Relaxed point defects in HfTi2O6 (C2/m)

Each is one defect in a periodic cell, named by the atoms that it adds and removes. Nearby atoms may have rearranged, and its site needn't be the most stable one. Unless it was free, the lattice is the bulk crystal's, which may come from another functional.

Sb in place of one Ti atom (Hf8O48SbTi15, charge +1), relaxed in r2SCAN:
72
Lattice="3.19 -7.2464 -5.8089 -3.19 -7.2464 5.8089 -9.8204 0 -0.0013" pbc="T T T"
O -0.687 -7.259 -5.274
O -2.843 -9.175 -4.128
O 2.052 -7.249 -4.064
O -2.841 -5.318 -4.128
Ti -4.673 -9.091 -3.709
Ti 0.14 -7.251 -3.68
Ti -4.673 -5.403 -3.712
O -5.086 -7.247 -3.363
O -0.128 -9.07 -3.291
O -0.13 -5.427 -3.302
O -1.628 -7.247 -2.606
O -6.497 -5.399 -2.556
O -6.494 -9.09 -2.538
Ti -6.846 -10.862 -2.187
Ti -2.007 -9.017 -2.205
Sb -6.843 -7.243 -2.231
Ti -2.005 -5.476 -2.205
Ti -6.842 -3.629 -2.186
O -1.398 -10.876 -2.11
O -1.394 -3.618 -2.112
O -8.638 -10.975 -1.742
O -3.763 -9.077 -1.67
O -3.761 -5.414 -1.671
O -8.636 -3.521 -1.743
O -8.672 -7.241 -1.611
O -1.095 -8.879 -0.563
O -1.093 -5.611 -0.563
O -1.176 -12.715 -0.496
O -5.975 -10.737 -0.546
O -5.906 -7.233 -0.546
O -5.976 -3.759 -0.547
O -1.177 -1.774 -0.497
Hf -5.107 -12.646 -0.174
Hf -0.209 -10.811 -0.225
Hf -0.208 -3.673 -0.224
Hf -5.104 -1.841 -0.174
Hf -4.676 -9.113 0.172
Hf -9.64 -7.244 0.187
Hf -4.678 -5.388 0.17
O -8.765 -12.65 0.525
O -3.791 -11.015 0.535
O -8.756 -9.215 0.543
O -3.725 -7.25 0.519
O -8.756 -5.277 0.544
O -3.791 -3.477 0.536
O -8.769 -1.856 0.53
O -1.107 -10.775 1.662
O -6.06 -9.047 1.725
O -6.061 -5.435 1.729
O -1.106 -3.715 1.664
O -1.167 -7.242 1.791
O -8.48 -7.246 2.109
Ti -2.868 -10.928 2.182
Ti -7.854 -9.097 2.16
O -3.54 -9.087 2.155
Ti -2.954 -7.249 2.212
Ti -7.854 -5.396 2.161
O -3.541 -5.408 2.155
Ti -2.869 -3.569 2.178
O -8.252 -10.856 2.519
O -8.255 -3.636 2.524
Ti -5.185 -9.058 3.599
Ti -10.098 -7.246 3.634
O -4.543 -7.246 3.569
Ti -5.187 -5.435 3.599
O -9.455 -9.03 3.674
O -9.458 -5.462 3.676
O -6.933 -8.948 4.082
O -11.87 -7.254 4.112
O -6.934 -5.552 4.085
O -9.312 -7.245 5.359
Hf -3.36 -7.244 5.699

Sb in place of one Ti atom (Hf8O48SbTi15, charge -1), loosely relaxed in r2SCAN:
72
Lattice="3.19 -7.2464 -5.8089 -3.19 -7.2464 5.8089 -9.8204 0 -0.0013" pbc="T T T"
Hf -6.456 -7.275 -5.58
O -0.757 -7.424 -5.248
O -2.831 -9.181 -4.191
O 1.88 -7.263 -4.205
O -2.906 -5.271 -3.995
O -5.159 -7.275 -3.852
O -0.33 -5.377 -3.773
Ti -4.584 -9.124 -3.66
Ti -4.733 -5.368 -3.665
Ti 0.152 -7.253 -3.617
O -0.136 -9.07 -3.239
O -1.7 -7.212 -2.611
O -6.43 -5.389 -2.6
Ti -6.77 -10.957 -2.152
Ti -1.9 -9.012 -2.201
Ti -6.799 -3.64 -2.162
O -1.39 -10.908 -2.086
Ti -2.104 -5.481 -2.101
O -6.121 -9.176 -1.985
Sb -7.036 -7.218 -2.036
O -1.427 -3.664 -2.038
O -8.607 -10.944 -1.783
O -3.684 -8.983 -1.782
O -8.639 -3.742 -1.791
O 0.754 -7.012 -1.679
O -3.862 -5.515 -1.623
O -1.081 -12.844 -0.557
O -1.076 -8.895 -0.56
O -1.043 -1.644 -0.579
O -5.975 -11.139 -0.507
O -1.216 -5.598 -0.454
O -5.949 -3.802 -0.547
Hf -0.165 -10.882 -0.27
O -5.968 -7.077 -0.307
Hf -4.98 -9.095 -0.196
Hf -0.186 -3.664 -0.24
Hf -5.081 -1.772 -0.225
Hf -9.706 -7.277 0.242
Hf -4.756 -12.677 0.255
Hf -4.713 -5.428 0.258
O -8.759 -12.471 0.528
O -3.756 -10.691 0.497
O -8.681 -9.203 0.461
O -3.748 -7.453 0.539
O -8.768 -5.292 0.525
O -3.779 -3.409 0.525
O -8.731 -2.033 0.537
O -1.085 -10.761 1.61
O -5.965 -9.203 1.638
O -1.079 -3.525 1.63
O -1.177 -7.383 1.809
O -6.068 -5.278 1.8
O -8.388 -7.295 2.039
O -3.462 -5.402 2.034
Ti -2.823 -10.835 2.139
Ti -7.726 -9.094 2.093
Ti -7.887 -5.418 2.144
Ti -2.836 -3.561 2.132
Ti -2.992 -7.3 2.187
O -8.251 -10.788 2.546
O -8.225 -3.648 2.535
O -3.341 -9.102 2.569
O -4.771 -7.22 3.208
O -9.647 -5.495 3.201
Ti -5.106 -9.023 3.627
Ti -10.168 -7.198 3.696
Ti -5.253 -5.477 3.675
O -9.523 -8.997 3.796
O -6.92 -8.932 4.013
O -11.934 -7.157 4.178
O -6.999 -5.546 4.19
O -9.273 -7.028 5.316

Sb in place of one Ti atom (Hf8O48SbTi15, atomic moments summing to 0.9 μB), loosely relaxed in r2SCAN:
72
Lattice="3.19 -7.2464 -5.8089 -3.19 -7.2464 5.8089 -9.8204 0 -0.0013" pbc="T T T"
Hf -6.45 -7.276 -5.592
O -0.697 -7.431 -5.269
O -2.816 -9.164 -4.196
O 1.975 -7.356 -4.044
O -2.891 -5.286 -4.007
O -5.205 -7.274 -3.781
O -0.301 -5.393 -3.772
Ti -4.567 -9.112 -3.692
Ti -4.714 -5.357 -3.669
Ti 0.135 -7.285 -3.629
O -0.166 -9.089 -3.24
O -1.623 -7.214 -2.591
O -6.466 -5.406 -2.619
Ti -6.814 -10.952 -2.184
Ti -1.912 -9.016 -2.178
Ti -6.813 -3.627 -2.162
O -1.417 -10.911 -2.051
Sb -6.965 -7.211 -2.138
Ti -2.086 -5.475 -2.109
O -6.274 -9.085 -2.019
O -1.429 -3.662 -2.031
O -8.635 -10.965 -1.792
O -3.725 -8.956 -1.798
O -8.643 -3.747 -1.793
O -8.859 -7.113 -1.657
O -3.844 -5.527 -1.626
O -5.955 -11.089 -0.552
O -1.07 -8.877 -0.555
O -5.955 -3.81 -0.553
O -1.055 -1.625 -0.555
O -1.109 -12.877 -0.513
O -1.15 -5.629 -0.491
O -6.013 -7.067 -0.419
Hf -0.178 -10.89 -0.254
Hf -5.018 -9.094 -0.207
Hf -0.184 -3.661 -0.245
Hf -5.079 -1.777 -0.244
Hf -4.74 -12.66 0.244
Hf -9.672 -7.278 0.267
Hf -4.711 -5.4 0.259
O -8.755 -12.483 0.527
O -3.771 -10.679 0.502
O -8.694 -9.227 0.482
O -8.762 -5.273 0.537
O -3.785 -3.422 0.511
O -8.716 -2.015 0.513
O -3.823 -7.443 0.553
O -1.092 -10.757 1.621
O -5.978 -9.175 1.632
O -1.09 -3.527 1.629
O -1.185 -7.377 1.805
O -6.077 -5.303 1.796
O -3.473 -5.401 2.044
Ti -2.835 -10.833 2.14
Ti -7.738 -9.09 2.101
O -8.396 -7.286 2.051
Ti -2.849 -3.578 2.129
Ti -3.002 -7.3 2.182
Ti -7.895 -5.396 2.16
O -8.252 -10.804 2.557
O -3.346 -9.098 2.574
O -8.247 -3.61 2.552
O -4.76 -7.218 3.23
O -9.662 -5.48 3.21
Ti -5.103 -9.016 3.637
Ti -10.158 -7.198 3.696
Ti -5.253 -5.48 3.687
O -9.526 -9.001 3.794
O -6.921 -8.935 4.007
O -11.924 -7.154 4.179
O -7.007 -5.535 4.179
O -9.239 -7.025 5.309

Sb in place of one Ti atom (Hf8O48SbTi15, charge +1), loosely relaxed in HSE06:
72
Lattice="3.19 -7.2464 -5.8089 -3.19 -7.2464 5.8089 -9.8204 0 -0.0013" pbc="T T T"
O -0.686 -7.258 -5.264
O -2.859 -9.159 -4.131
O 2.047 -7.249 -4.064
O -2.857 -5.334 -4.131
Ti -4.679 -9.095 -3.707
Ti 0.131 -7.251 -3.685
Ti -4.679 -5.399 -3.71
O -5.101 -7.247 -3.364
O -0.138 -9.07 -3.307
O -0.14 -5.426 -3.317
O -1.615 -7.247 -2.593
O -6.489 -9.09 -2.527
O -6.491 -5.399 -2.543
Ti -6.845 -10.858 -2.19
Ti -1.999 -9.011 -2.2
Sb -6.844 -7.244 -2.24
Ti -1.997 -5.481 -2.2
Ti -6.84 -3.634 -2.188
O -1.395 -10.875 -2.107
O -1.392 -3.619 -2.108
O -8.631 -3.532 -1.751
O -8.633 -10.962 -1.749
O -3.74 -9.075 -1.659
O -3.738 -5.416 -1.659
O -8.658 -7.243 -1.602
O -5.977 -10.743 -0.559
O -1.08 -8.884 -0.574
O -5.903 -7.234 -0.559
O -1.079 -5.607 -0.573
O -5.977 -3.753 -0.559
O -1.154 -12.72 -0.515
O -1.155 -1.77 -0.517
Hf -5.108 -12.643 -0.174
Hf -0.202 -10.811 -0.229
Hf -0.2 -3.674 -0.228
Hf -5.103 -1.845 -0.174
Hf -4.686 -9.11 0.174
Hf -9.64 -7.244 0.191
Hf -4.688 -5.391 0.172
O -8.76 -12.649 0.54
O -3.811 -11.008 0.548
O -3.742 -7.249 0.536
O -3.81 -3.484 0.548
O -8.763 -1.856 0.544
O -8.764 -9.215 0.565
O -8.763 -5.276 0.566
O -1.129 -10.796 1.651
O -6.071 -9.059 1.729
O -6.071 -5.429 1.733
O -1.129 -3.697 1.654
O -1.175 -7.244 1.794
O -8.48 -7.246 2.109
Ti -2.874 -10.933 2.175
Ti -7.856 -9.101 2.163
O -3.545 -9.088 2.156
Ti -2.956 -7.248 2.207
Ti -7.856 -5.392 2.165
O -3.546 -5.407 2.155
Ti -2.877 -3.563 2.172
O -8.26 -10.855 2.517
O -8.262 -3.638 2.523
Ti -5.18 -9.06 3.602
Ti -10.094 -7.246 3.63
O -4.546 -7.246 3.558
Ti -5.182 -5.433 3.602
O -9.454 -9.031 3.67
O -9.458 -5.462 3.671
O -6.919 -8.961 4.087
O -11.858 -7.25 4.11
O -6.92 -5.536 4.09
O -9.292 -7.245 5.337
Hf -3.345 -7.243 5.702

Sb in place of one Ti atom (Hf8O48SbTi15, atomic moments summing to 0.9 μB), loosely relaxed in HSE06:
72
Lattice="3.19 -7.2464 -5.8089 -3.19 -7.2464 5.8089 -9.8204 0 -0.0013" pbc="T T T"
Hf -6.456 -7.276 -5.59
O -0.702 -7.425 -5.256
O -2.843 -9.152 -4.208
O 1.953 -7.34 -4.066
O -2.9 -5.3 -4.007
O -5.199 -7.272 -3.796
O -0.303 -5.391 -3.772
Ti -4.572 -9.117 -3.696
Ti -4.719 -5.352 -3.676
Ti 0.13 -7.286 -3.63
O -0.175 -9.09 -3.253
O -1.62 -7.215 -2.584
O -6.448 -5.386 -2.612
Ti -6.809 -10.959 -2.167
Ti -1.909 -9.013 -2.174
Ti -6.803 -3.624 -2.159
O -1.416 -10.91 -2.05
Sb -6.967 -7.211 -2.132
Ti -2.083 -5.477 -2.108
O -6.266 -9.106 -2.004
O -1.423 -3.664 -2.032
O -8.629 -10.962 -1.797
O -3.717 -8.969 -1.802
O -8.632 -3.727 -1.796
O -8.867 -7.126 -1.647
O -3.819 -5.513 -1.615
O -1.072 -8.88 -0.567
O -5.955 -3.801 -0.56
O -1.051 -1.631 -0.568
O -1.093 -12.873 -0.532
O -5.956 -11.09 -0.547
O -1.136 -5.626 -0.509
O -5.995 -7.068 -0.414
Hf -0.175 -10.888 -0.262
Hf -0.18 -3.663 -0.25
Hf -5.015 -9.093 -0.211
Hf -5.072 -1.774 -0.247
Hf -4.742 -12.659 0.249
Hf -9.678 -7.277 0.269
Hf -4.72 -5.401 0.264
O -8.758 -12.48 0.536
O -3.784 -10.68 0.517
O -8.712 -9.229 0.504
O -3.8 -3.423 0.524
O -8.733 -2.016 0.531
O -3.821 -7.439 0.56
O -8.768 -5.272 0.553
O -1.111 -10.768 1.61
O -5.998 -9.164 1.622
O -1.108 -3.543 1.623
O -1.193 -7.365 1.807
O -6.09 -5.318 1.799
O -8.4 -7.286 2.049
O -3.48 -5.399 2.043
Ti -2.834 -10.829 2.135
Ti -7.738 -9.089 2.098
Ti -2.851 -3.577 2.121
Ti -3.007 -7.301 2.173
Ti -7.903 -5.396 2.156
O -8.251 -10.8 2.548
O -8.253 -3.614 2.548
O -3.35 -9.097 2.563
O -4.753 -7.22 3.24
O -9.654 -5.483 3.228
Ti -5.094 -9.015 3.641
Ti -10.154 -7.202 3.698
Ti -5.247 -5.482 3.689
O -9.517 -9.001 3.794
O -6.908 -8.946 4.008
O -11.902 -7.168 4.189
O -6.981 -5.525 4.192
O -9.222 -7.029 5.292

Sb in place of one Ti atom (Hf8O48SbTi15, charge -1), loosely relaxed in HSE06:
72
Lattice="3.19 -7.2464 -5.8089 -3.19 -7.2464 5.8089 -9.8204 0 -0.0013" pbc="T T T"
Hf -6.45 -7.276 -5.579
O -0.767 -7.425 -5.228
O -2.856 -9.171 -4.199
O 1.848 -7.237 -4.245
O -2.919 -5.287 -3.987
O -5.156 -7.271 -3.866
O -0.334 -5.375 -3.773
Ti -4.589 -9.123 -3.661
Ti -4.736 -5.367 -3.671
Ti 0.155 -7.25 -3.62
O -0.137 -9.065 -3.247
O -1.683 -7.206 -2.59
O -6.423 -5.388 -2.581
Ti -1.89 -9.003 -2.199
Ti -6.796 -3.638 -2.156
Ti -6.759 -10.963 -2.139
O -1.388 -10.901 -2.087
Ti -2.105 -5.48 -2.092
O -6.092 -9.204 -1.971
Sb -7.024 -7.228 -2.045
O -1.426 -3.665 -2.036
O -8.594 -10.939 -1.789
O -3.664 -8.978 -1.783
O -8.629 -3.733 -1.795
O 0.787 -7.003 -1.668
O -3.844 -5.508 -1.609
O -1.054 -12.838 -0.581
O -1.067 -8.89 -0.572
O -5.954 -3.802 -0.554
O -1.035 -1.647 -0.592
O -5.982 -11.159 -0.505
O -1.203 -5.599 -0.464
Hf -0.161 -10.881 -0.283
O -5.971 -7.061 -0.333
Hf -4.978 -9.101 -0.201
Hf -0.191 -3.665 -0.245
Hf -5.081 -1.769 -0.229
Hf -9.704 -7.276 0.249
Hf -4.76 -12.687 0.262
Hf -4.715 -5.422 0.271
O -8.763 -12.462 0.543
O -3.77 -10.691 0.506
O -8.691 -9.204 0.469
O -8.772 -5.291 0.536
O -3.798 -3.403 0.541
O -3.766 -7.449 0.551
O -8.751 -2.039 0.559
O -1.108 -10.771 1.597
O -5.988 -9.192 1.626
O -1.104 -3.534 1.619
O -1.195 -7.378 1.809
O -6.084 -5.299 1.805
O -8.395 -7.299 2.041
O -3.469 -5.401 2.037
Ti -2.826 -10.834 2.132
Ti -7.73 -9.095 2.084
Ti -7.898 -5.42 2.141
Ti -2.839 -3.56 2.13
Ti -3.002 -7.299 2.181
O -8.261 -10.789 2.54
O -8.228 -3.654 2.527
O -3.351 -9.102 2.555
O -4.759 -7.222 3.227
O -9.638 -5.498 3.211
Ti -5.101 -9.022 3.634
Ti -10.161 -7.205 3.694
Ti -5.247 -5.473 3.678
O -9.522 -9.003 3.798
O -6.909 -8.94 4.01
O -11.91 -7.168 4.183
O -6.971 -5.538 4.207
O -9.258 -7.031 5.296

Al in place of one Ti atom (AlHf8O48Ti15, charge -1), loosely relaxed in r2SCAN:
72
Lattice="3.19 -7.2464 -5.8089 -3.19 -7.2464 5.8089 -9.8204 0 -0.0013" pbc="T T T"
O -0.61 -7.432 -5.269
O -2.829 -8.957 -4.188
O 2.134 -7.336 -4.162
O -2.917 -5.549 -4.027
Ti -4.591 -8.999 -3.675
O -0.297 -5.472 -3.743
Ti 0.373 -7.297 -3.639
Ti -4.748 -5.501 -3.617
O -0.143 -9.045 -3.249
O -5.094 -7.279 -3.21
O -1.582 -10.908 -2.609
O -6.519 -5.444 -2.584
O -1.587 -3.648 -2.588
Al -6.801 -7.217 -2.255
Ti -1.904 -9.116 -2.19
Ti -6.978 -10.878 -2.14
O -6.391 -9.055 -2.091
O -1.392 -7.219 -2.069
Ti -2.042 -5.392 -2.14
Ti -6.953 -3.729 -2.138
O -3.732 -9.178 -1.795
O -8.575 -7.171 -1.802
O -8.727 -10.957 -1.632
O -3.796 -5.356 -1.623
O -8.72 -3.72 -1.637
O -1.036 -9.247 -0.583
O -5.945 -7.089 -0.615
O -1.071 -5.248 -0.55
O -1.05 -1.997 -0.558
O -1.102 -12.477 -0.526
O -6.02 -11.041 -0.541
O -6.025 -3.824 -0.512
Hf -5.136 -9.026 -0.283
Hf -0.094 -7.228 -0.303
Hf -5.086 -1.847 -0.244
Hf -9.641 -10.852 0.234
Hf -4.809 -5.57 0.186
Hf -9.632 -3.598 0.225
Hf -4.729 -12.713 0.258
O -8.758 -12.868 0.548
O -8.703 -8.888 0.52
O -3.8 -7.481 0.505
O -8.746 -5.613 0.546
O -3.849 -3.428 0.524
O -8.711 -1.612 0.505
O -3.864 -10.702 0.554
O -6.016 -8.974 1.623
O -1.079 -7.338 1.591
O -1.189 -10.745 1.763
O -6.104 -5.564 1.797
O -1.188 -3.545 1.758
O -3.5 -5.497 2.008
O -8.399 -3.58 2.036
O -8.408 -10.848 2.065
Ti -7.769 -9.023 2.139
Ti -2.819 -7.296 2.099
Ti -3.019 -3.594 2.12
Ti -3.003 -10.815 2.156
Ti -7.928 -5.479 2.177
O -3.332 -9.023 2.584
O -8.249 -7.277 2.569
O -9.675 -5.403 3.228
Ti -5.092 -9.103 3.629
Ti -9.998 -7.201 3.631
Ti -5.255 -5.396 3.675
O -9.514 -9.103 3.761
O -4.631 -7.21 3.786
O -6.912 -9.154 4.021
O -11.83 -7.138 4.002
O -7.005 -5.348 4.19
O -9.154 -7.063 5.251
Hf -3.368 -7.218 5.57

Al in place of one Ti atom (AlHf8O48Ti15, charge +1), loosely relaxed in r2SCAN:
72
Lattice="3.19 -7.2464 -5.8089 -3.19 -7.2464 5.8089 -9.8204 0 -0.0013" pbc="T T T"
O -0.602 -7.399 -5.266
O -2.781 -8.862 -4.18
O 2.108 -7.292 -4.128
O -2.936 -5.607 -4.026
Ti -4.521 -8.983 -3.717
Ti 0.306 -7.301 -3.585
O -0.364 -5.496 -3.646
Ti -4.693 -5.53 -3.521
O -0.151 -9.058 -3.226
O -5.144 -7.313 -3.153
O -1.55 -10.947 -2.644
O -1.566 -3.621 -2.589
Al -6.893 -7.277 -2.453
Ti -7.012 -10.856 -2.175
Ti -1.913 -9.159 -2.151
Ti -6.953 -3.72 -2.17
Ti -1.971 -5.383 -2.126
O -1.387 -7.252 -2.009
O -6.355 -5.539 -2.029
O -3.758 -9.311 -1.855
O -6.495 -8.989 -1.846
O -8.575 -7.171 -1.779
O -8.754 -11.033 -1.671
O -8.714 -3.683 -1.662
O -3.742 -5.218 -1.646
O -1.127 -12.53 -0.567
O -6.047 -11.182 -0.579
O -1.056 -1.923 -0.608
O -1.088 -9.323 -0.543
O -1.06 -5.219 -0.543
O -6.141 -3.543 -0.43
Hf -5.109 -9.343 -0.253
Hf -0.098 -7.242 -0.276
Hf -5.104 -1.676 -0.28
O -4.978 -7.186 -0.201
Hf -4.905 -5.068 0.064
Hf -4.75 -12.757 0.249
Hf -9.66 -10.942 0.226
Hf -9.64 -3.531 0.208
O -3.853 -10.826 0.547
O -8.756 -8.968 0.524
O -3.831 -7.827 0.496
O -8.745 -5.561 0.502
O -3.87 -3.306 0.494
O -8.705 -1.569 0.487
O -8.813 -12.895 0.649
O -6.074 -9.081 1.593
O -1.129 -7.317 1.589
O -3.492 -5.492 1.718
O -6.135 -5.449 1.72
O -1.174 -10.967 1.804
O -1.195 -3.456 1.752
O -8.446 -3.521 2.044
Ti -7.836 -9.053 2.142
Ti -7.948 -5.44 2.135
Ti -3.017 -3.59 2.113
O -8.475 -10.918 2.16
Ti -2.998 -10.838 2.206
Ti -2.855 -7.23 2.185
O -3.271 -9.039 2.509
O -8.265 -7.258 2.474
O -9.719 -5.38 3.146
Ti -10.008 -7.17 3.524
O -9.521 -9.076 3.639
Ti -5.115 -9.077 3.563
O -4.582 -7.185 3.611
Ti -5.313 -5.407 3.628
O -6.912 -9.077 4.008
O -11.855 -7.072 3.967
O -7.035 -5.39 4.158
O -9.171 -7.037 5.181
Hf -3.374 -7.206 5.564

Al in place of one Ti atom (AlHf8O48Ti15, charge +3), loosely relaxed in r2SCAN:
72
Lattice="3.19 -7.2464 -5.8089 -3.19 -7.2464 5.8089 -9.8204 0 -0.0013" pbc="T T T"
O -0.545 -8.227 -4.768
O 2.041 -7.153 -4.219
O -2.953 -9.202 -4.109
O -4.958 -7.183 -4.05
O -2.832 -5.255 -4.071
Ti -4.811 -9.019 -3.775
Ti -4.653 -5.364 -3.593
O -0.295 -8.999 -3.538
Ti 0.47 -7.15 -3.453
O -0.27 -5.475 -3.524
O -6.441 -8.859 -2.617
O -6.402 -5.646 -2.511
O -1.425 -10.816 -2.252
Ti -6.911 -10.65 -2.299
Ti -2.157 -9.015 -2.257
Ti -1.991 -5.412 -2.21
Ti -6.878 -3.855 -2.201
O -1.432 -3.574 -2.222
O -1.458 -7.252 -2.141
Al -6.857 -7.264 -1.901
O -8.706 -10.656 -1.845
O -3.905 -9.017 -1.768
O -8.624 -7.316 -1.675
O -3.761 -5.472 -1.696
O -8.696 -3.8 -1.729
O -0.996 -12.674 -0.575
O -6.077 -10.497 -0.615
O -1.302 -9.076 -0.513
O -5.847 -7.263 -0.46
O -1.038 -5.407 -0.53
O -6.122 -3.952 -0.491
Hf -5.252 -12.304 -0.175
Hf -0.168 -10.796 -0.188
Hf -0.249 -7.309 -0.191
Hf -5.22 -2.065 -0.17
Hf -9.529 -14.231 0.165
Hf -4.683 -8.943 0.181
Hf -4.755 -5.555 0.179
Hf -9.52 -3.955 0.168
O -8.964 -1.883 0.405
O -8.633 -12.33 0.509
O -3.551 -7.221 0.504
O -3.901 -10.888 0.555
O -8.876 -9.048 0.606
O -8.666 -5.74 0.631
O -3.922 -3.611 0.557
O -1.186 -3.658 1.592
O -1.149 -10.869 1.691
O -6.127 -9.021 1.727
O -0.996 -7.265 1.783
O -6.04 -5.559 1.855
O -8.467 -3.685 2.105
Ti -2.931 -3.702 2.118
Ti -2.912 -10.892 2.202
Ti -7.966 -9.067 2.179
O -3.474 -9.039 2.167
O -3.491 -5.479 2.245
Ti -2.748 -7.277 2.26
Ti -7.837 -5.516 2.307
O -8.352 -10.84 2.582
O -8.288 -7.281 2.676
Ti -5.336 -9.158 3.471
O -4.642 -7.28 3.527
O -9.516 -5.299 3.74
Ti -5.2 -5.332 3.678
O -9.623 -9.128 3.839
Ti -9.941 -7.24 3.789
O -11.792 -7.123 4.111
O -6.973 -9.15 4.167
O -6.94 -5.332 4.226
O -4.406 -8.038 4.769
O -8.993 -7.178 5.402

Al in place of one Ti atom (AlHf8O48Ti15, atomic moments summing to 0.8 μB), loosely relaxed in r2SCAN:
72
Lattice="3.19 -7.2464 -5.8089 -3.19 -7.2464 5.8089 -9.8204 0 -0.0013" pbc="T T T"
O -0.624 -7.413 -5.245
O -2.82 -8.922 -4.163
O 2.132 -7.318 -4.173
O -2.925 -5.562 -3.992
Ti -4.579 -8.99 -3.667
O -0.307 -5.495 -3.68
Ti 0.407 -7.312 -3.604
Ti -4.745 -5.508 -3.599
O -0.125 -9.054 -3.234
O -5.102 -7.281 -3.168
O -1.544 -10.952 -2.636
O -1.58 -3.635 -2.574
O -6.464 -5.432 -2.429
Ti -6.995 -10.875 -2.16
Ti -1.902 -9.148 -2.179
Al -6.739 -7.223 -2.156
Ti -6.968 -3.683 -2.209
Ti -2.017 -5.397 -2.113
O -6.414 -9.058 -2.038
O -1.393 -7.243 -2.012
O -3.734 -9.246 -1.797
O -8.533 -7.174 -1.778
O -8.747 -11.01 -1.671
O -8.73 -3.659 -1.686
O -3.769 -5.343 -1.578
O -1.033 -9.29 -0.577
O -1.029 -5.234 -0.553
O -1.031 -1.948 -0.609
O -1.118 -12.5 -0.522
O -6.066 -11.099 -0.546
O -5.776 -7.109 -0.535
O -6.102 -3.706 -0.475
Hf -5.156 -9.168 -0.264
Hf -0.079 -7.233 -0.297
Hf -5.098 -1.746 -0.234
Hf -4.972 -5.304 0.101
Hf -9.635 -10.878 0.206
Hf -9.629 -3.563 0.211
Hf -4.758 -12.748 0.284
O -8.705 -8.91 0.511
O -8.71 -5.575 0.512
O -3.883 -3.325 0.497
O -8.698 -1.592 0.507
O -8.762 -12.881 0.573
O -3.894 -10.775 0.569
O -3.704 -7.924 0.656
O -6.044 -9.037 1.638
O -1.056 -7.301 1.598
O -3.48 -5.516 1.685
O -1.196 -3.515 1.724
O -1.192 -10.815 1.755
O -6.113 -5.514 1.813
O -8.423 -3.557 2.041
O -8.443 -10.863 2.086
Ti -7.806 -9.029 2.145
Ti -3.024 -3.589 2.069
Ti -3.009 -10.875 2.17
Ti -2.786 -7.216 2.158
Ti -7.94 -5.454 2.16
O -3.312 -9.013 2.516
O -8.251 -7.259 2.531
O -9.689 -5.392 3.19
Ti -5.123 -9.083 3.583
Ti -9.99 -7.179 3.583
O -9.497 -9.079 3.702
O -4.594 -7.174 3.692
Ti -5.316 -5.397 3.702
O -6.914 -9.096 4.028
O -11.829 -7.124 3.986
O -7.046 -5.355 4.21
O -9.174 -7.046 5.235
Hf -3.368 -7.222 5.573

Al in place of one Ti atom (AlHf8O48Ti15, charge +2, atomic moments summing to 0.9 μB), loosely relaxed in r2SCAN:
72
Lattice="3.19 -7.2464 -5.8089 -3.19 -7.2464 5.8089 -9.8204 0 -0.0013" pbc="T T T"
O -0.593 -7.402 -5.261
O -2.785 -8.84 -4.177
O 2.105 -7.304 -4.114
O -2.943 -5.612 -4.006
Ti -4.523 -8.979 -3.717
Ti 0.307 -7.294 -3.566
O -0.361 -5.491 -3.621
Ti -4.706 -5.535 -3.515
O -0.169 -9.05 -3.209
O -5.172 -7.321 -3.123
O -1.566 -10.952 -2.656
O -1.572 -3.606 -2.592
Al -6.905 -7.283 -2.441
Ti -7.043 -10.875 -2.208
Ti -6.961 -3.715 -2.179
Ti -1.931 -9.158 -2.148
Ti -1.981 -5.378 -2.112
O -1.398 -7.247 -1.974
O -6.371 -5.535 -2.01
O -3.779 -9.325 -1.846
O -6.509 -9.013 -1.826
O -8.578 -7.179 -1.772
O -8.778 -11.058 -1.687
O -8.734 -3.638 -1.681
O -3.758 -5.263 -1.603
O -6.081 -11.233 -0.584
O -1.058 -1.921 -0.618
O -1.151 -12.518 -0.546
O -1.115 -9.343 -0.541
O -1.064 -5.192 -0.537
O -6.155 -3.509 -0.423
Hf -5.146 -9.47 -0.266
Hf -0.098 -7.236 -0.269
Hf -5.096 -1.662 -0.28
O -4.886 -7.219 -0.139
Hf -4.896 -4.979 0.087
Hf -9.681 -10.945 0.234
Hf -9.642 -3.524 0.202
Hf -4.75 -12.791 0.266
O -3.779 -7.814 0.352
O -3.861 -10.87 0.535
O -8.772 -8.976 0.512
O -8.74 -5.557 0.479
O -3.867 -3.273 0.507
O -8.714 -1.548 0.493
O -8.823 -12.908 0.66
O -6.078 -9.045 1.541
O -1.145 -7.326 1.588
O -6.121 -5.502 1.691
O -3.471 -5.489 1.71
O -1.191 -10.955 1.809
O -1.201 -3.419 1.755
O -8.445 -3.519 2.029
Ti -7.842 -9.059 2.122
Ti -7.94 -5.433 2.108
Ti -3.012 -3.582 2.144
O -8.482 -10.922 2.165
Ti -3.011 -10.838 2.211
Ti -2.814 -7.188 2.283
O -3.355 -8.986 2.394
O -8.281 -7.259 2.447
O -9.715 -5.383 3.122
Ti -9.977 -7.178 3.513
O -9.517 -9.075 3.627
Ti -5.123 -9.057 3.559
O -4.572 -7.167 3.627
Ti -5.329 -5.404 3.651
O -6.918 -9.075 3.986
O -11.835 -7.064 3.993
O -7.057 -5.386 4.147
O -9.171 -7.035 5.18
Hf -3.392 -7.207 5.589
